Relaxed structures from a DFT study of these cases:
- Sr3Hf2O7 (Cmc21)
- Ruddlesden-Popper Sr3Hf2O7; stress-free
- perovskite SrHfO3; stress-free
- rock-salt SrO; stress-free

They can include metastable forms, forms that only their symmetry keeps from distorting, and reference structures, such as a clean host or a free molecule. Many lattices were held, and may come from another functional. Learned potentials proposed many of the starting structures, and made any amorphous part.

A crystal, started in the Ruddlesden–Popper n = 2 structure (Sr3Hf2O7), loosely relaxed in PBEsol with the lattice free:
{"group": "C2/c", "cell": {"a": 20.8, "b": 5.79, "c": 5.75, "beta": 90.66}, "sites": [["Hf", "8f", 0.0989, 0.2507, 0.7478], ["O", "4e", 0, 0.3114, 0.75], ["O", "8f", 0.0864, 0.0348, 0.0358], ["O", "8f", 0.1092, 0.4635, 0.4642], ["O", "8f", 0.197, 0.1919, 0.7724], ["Sr", "4e", 0, 0.2527, 0.25], ["Sr", "8f", 0.1882, 0.2368, 0.2311]]}

A crystal, started in the Ruddlesden–Popper n = 2 structure (Sr3Hf2O7), relaxed in PBEsol with the lattice free:
{"group": "Cmc2_1", "cell": {"a": 20.754, "b": 5.772, "c": 5.768}, "sites": [["Hf", "8b", 0.0989, 0.2486, 0.0064], ["O", "4a", 0, 0.1819, 0.9921], ["O", "8b", 0.0847, 0.466, 0.2917], ["O", "8b", 0.1108, 0.0359, 0.7212], ["O", "8b", 0.197, 0.3114, 0.0265], ["Sr", "4a", 0, 0.2534, 0.5348], ["Sr", "8b", 0.1886, 0.261, 0.4802]]}

A crystal, started in the Ruddlesden–Popper n = 2 structure (Sr3Hf2O7), relaxed in r2SCAN+rVV10 with the lattice free:
{"group": "Cmc2_1", "cell": {"a": 20.845, "b": 5.778, "c": 5.758}, "sites": [["Hf", "8b", 0.0987, 0.2488, 0.0067], ["O", "4a", 0, 0.1872, 0.9947], ["O", "8b", 0.0856, 0.4672, 0.2903], ["O", "8b", 0.1093, 0.0343, 0.7227], ["O", "8b", 0.1969, 0.3059, 0.0217], ["Sr", "4a", 0, 0.2522, 0.5306], ["Sr", "8b", 0.1885, 0.2603, 0.4854]]}

A crystal, started in the Ruddlesden–Popper n = 2 structure (Sr3Hf2O7), relaxed in LDA with the lattice free:
{"group": "Cmc2_1", "cell": {"a": 20.567, "b": 5.721, "c": 5.719}, "sites": [["Hf", "8b", 0.0989, 0.2487, 0.0065], ["O", "4a", 0, 0.1793, 0.9912], ["O", "8b", 0.0842, 0.4647, 0.293], ["O", "8b", 0.1112, 0.0375, 0.7197], ["O", "8b", 0.1972, 0.3131, 0.0278], ["Sr", "4a", 0, 0.254, 0.537], ["Sr", "8b", 0.1888, 0.2603, 0.4784]]}
